Relaxed structures from a DFT study of Nb on Zr's site in free-standing monolayer 1T-ZrSe2

They can include metastable forms and reference structures, such as a clean host or a free molecule. Learned potentials proposed many of the starting structures, and made any amorphous part.

A slab (NbSe72Zr35, charge -2, net moment 3 μB), relaxed in rev-vdW-DF2:
108
Lattice="22.6628 0 0 -11.3314 19.6266 0 0 0 19" pbc="T T F"
Se 1.834 1.058 7.889
Se 5.641 1.08 7.914
Se 9.433 1.083 7.921
Se 13.226 1.084 7.918
Se 17.022 1.081 7.908
Se 20.83 1.058 7.887
Se 0.001 4.337 7.903
Se 3.757 4.343 7.91
Se 18.907 4.344 7.907
Se 7.542 4.354 7.912
Se 11.33 4.36 7.914
Se 15.12 4.355 7.908
Se -1.88 7.624 7.922
Se 1.88 7.623 7.922
Se 5.656 7.628 7.918
Se 9.441 7.634 7.915
Se 13.22 7.634 7.914
Se 17.006 7.63 7.917
Se -3.774 10.907 7.929
Se 0 10.899 7.932
Se 3.774 10.906 7.926
Se 7.553 10.914 7.919
Se 11.332 10.918 7.913
Se 15.11 10.915 7.921
Se -5.671 14.188 7.929
Se -1.894 14.178 7.935
Se 1.892 14.177 7.932
Se 5.67 14.187 7.923
Se 9.448 14.201 7.912
Se 13.216 14.201 7.915
Se -3.791 17.443 7.929
Se -0.002 17.442 7.929
Se 3.79 17.443 7.923
Se -7.574 17.458 7.91
Se 7.576 17.458 7.905
Se 11.333 17.509 7.89
Nb 0 0.001 9.5
Zr 3.695 0 9.502
Zr 7.511 0.001 9.506
Zr 11.331 0 9.503
Zr 15.152 0 9.499
Zr 18.968 0.001 9.498
Zr -1.849 3.201 9.497
Zr 1.847 3.2 9.499
Zr 5.628 3.25 9.488
Zr 9.43 3.261 9.489
Zr 13.232 3.261 9.486
Zr 17.033 3.251 9.482
Zr -3.755 6.505 9.498
Zr 0 6.499 9.514
Zr 3.755 6.504 9.5
Zr 7.539 6.536 9.488
Zr 11.332 6.543 9.495
Zr 15.124 6.536 9.486
Zr -5.666 9.813 9.503
Zr -1.891 9.797 9.515
Zr 1.89 9.797 9.515
Zr 5.665 9.813 9.501
Zr 9.44 9.829 9.489
Zr 13.222 9.83 9.49
Zr -7.575 13.123 9.506
Zr -3.792 13.09 9.52
Zr 0 13.085 9.511
Zr 3.793 13.09 9.515
Zr 7.576 13.122 9.501
Zr 11.331 13.127 9.489
Zr -9.485 16.427 9.503
Zr -5.702 16.377 9.523
Zr -1.902 16.366 9.52
Zr 1.901 16.366 9.516
Zr 5.702 16.377 9.515
Zr 9.484 16.428 9.5
Se -0.001 2.117 11.111
Se 3.754 2.17 11.097
Se 7.541 2.184 11.082
Se 11.333 2.186 11.077
Se 15.123 2.183 11.076
Se 18.907 2.169 11.093
Se -1.884 5.424 11.089
Se 1.882 5.424 11.09
Se 5.66 5.44 11.079
Se 9.438 5.45 11.073
Se 13.225 5.449 11.071
Se 17.002 5.438 11.076
Se -3.778 8.711 11.084
Se 0 8.708 11.091
Se 3.778 8.712 11.084
Se 7.557 8.721 11.077
Se 11.331 8.728 11.073
Se 15.105 8.72 11.077
Se -5.675 11.996 11.088
Se -1.889 11.992 11.091
Se 1.891 11.992 11.089
Se 5.675 11.998 11.084
Se 9.451 12.005 11.08
Se 13.21 12.004 11.082
Se -7.577 15.283 11.096
Se -3.789 15.272 11.098
Se 0.001 15.267 11.092
Se 3.79 15.272 11.092
Se 7.575 15.283 11.09
Se 11.33 15.291 11.098
Se -5.693 18.547 11.096
Se -1.896 18.544 11.088
Se 1.898 18.543 11.084
Se 5.692 18.547 11.089
Se -9.5 18.57 11.113
Se 9.497 18.569 11.111
